Relaxed point defects in Mn2Co3Al (Cmmm)

Each is one defect in a periodic cell, named by the atoms that it adds and removes. Nearby atoms may have rearranged, and its site needn't be the most stable one. Unless it was free, the lattice is the bulk crystal's, which may come from another functional.

One interstitial H atom (Al2Co6HMn4, net moment 17.1 μB), relaxed in r2SCAN with the lattice free:
13
Lattice="4.0167 0.0093 2.9008 -4.0167 -0.0094 2.9008 1.9945 -6.0221 0" pbc="T T T"
Al 1.967 -5.979 0.028
Co 3.958 -5.984 1.498
Co -0.058 -5.943 1.498
Co 1.958 -3.98 1.498
Co -0.018 -2.024 1.498
H -1.506 -1.407 1.498
Mn 3.971 -4.002 2.933
Mn 1.941 -1.99 2.884
Al 1.967 -5.979 2.968
Mn -0.046 -4.011 2.964
Mn -2.076 -1.999 3.013
Co 1.967 -3.965 4.399
Co -0.043 -2.002 4.399

One Mn vacancy (Al12Co36Mn23, net moment 100.3 μB), relaxed in r2SCAN:
71
Lattice="5.9877 -5.9962 -5.7124 -5.9877 -5.9962 -5.7124 -5.9877 5.9962 -5.7124" pbc="T T T"
Mn -3.993 -7.977 -14.28
Al -5.988 -5.992 -14.287
Mn -4.002 -4.012 -14.294
Co -3.975 -5.991 -12.854
Co -5.988 -3.981 -12.855
Co -2.028 -3.981 -12.862
Co -7.985 -2.02 -12.854
Co -3.99 -2.02 -12.854
Co -1.98 -8.022 -12.817
Mn -4 -7.975 -11.422
Al -5.988 -5.993 -11.424
Al -1.98 -5.989 -11.432
Mn -4 -4.011 -11.418
Mn -9.984 -1.985 -11.426
Mn -5.988 -1.984 -11.421
Mn -1.991 -1.985 -11.426
Co 0 -9.938 -10.028
Co -1.965 -8.012 -10.03
Co -3.987 -5.993 -9.998
Co 0 -6.042 -9.998
Co -5.988 -3.97 -9.99
Co -1.999 -3.985 -10.004
Co -7.983 -2.008 -9.985
Co -3.993 -2.008 -9.985
Co 0 -2.02 -9.996
Co -9.981 -0.002 -9.999
Co -5.988 0.009 -10.023
Co -1.995 -0.002 -9.999
Mn -3.989 -7.978 -8.575
Al -5.988 -5.989 -8.567
Al -2.001 -5.997 -8.566
Al 2.001 -5.997 -8.566
Mn -3.994 -4.011 -8.567
Mn 0 -4.022 -8.574
Mn -5.988 -1.953 -8.55
Mn -1.995 -1.981 -8.568
Al -7.978 -0.005 -8.574
Al -3.998 -0.005 -8.574
Mn -5.988 1.988 -8.584
Mn -1.986 1.984 -8.581
Mn 0 -7.981 -8.543
Co -3.996 -6.001 -7.144
Co 0 -5.993 -7.14
Co 3.996 -6.001 -7.144
Co -1.993 -3.974 -7.143
Co 1.993 -3.974 -7.143
Co -5.988 -3.949 -7.125
Co -4.008 -2.026 -7.104
Co 0 -2.014 -7.146
Co -2.013 0.006 -7.141
Co -3.96 2.015 -7.149
Co -5.988 3.967 -7.146
Al -2.003 -5.997 -5.718
Al 2.003 -5.997 -5.718
Mn -3.98 -4.031 -5.716
Mn 0 -4.007 -5.718
Mn 3.98 -4.031 -5.716
Co -5.988 -1.96 -5.723
Mn -1.988 -1.979 -5.71
Al -4.008 0.007 -5.719
Mn -5.988 1.971 -5.712
Mn -1.988 1.985 -5.705
Co -1.999 -3.981 -4.283
Co 1.999 -3.981 -4.283
Co -4.023 -2.015 -4.317
Co 0 -2.011 -4.286
Co -2.001 0.003 -4.285
Co -3.989 2.012 -4.292
Mn -1.999 -1.982 -2.863
Mn -1.994 1.985 -2.854
Al 0 -0.002 -0.003
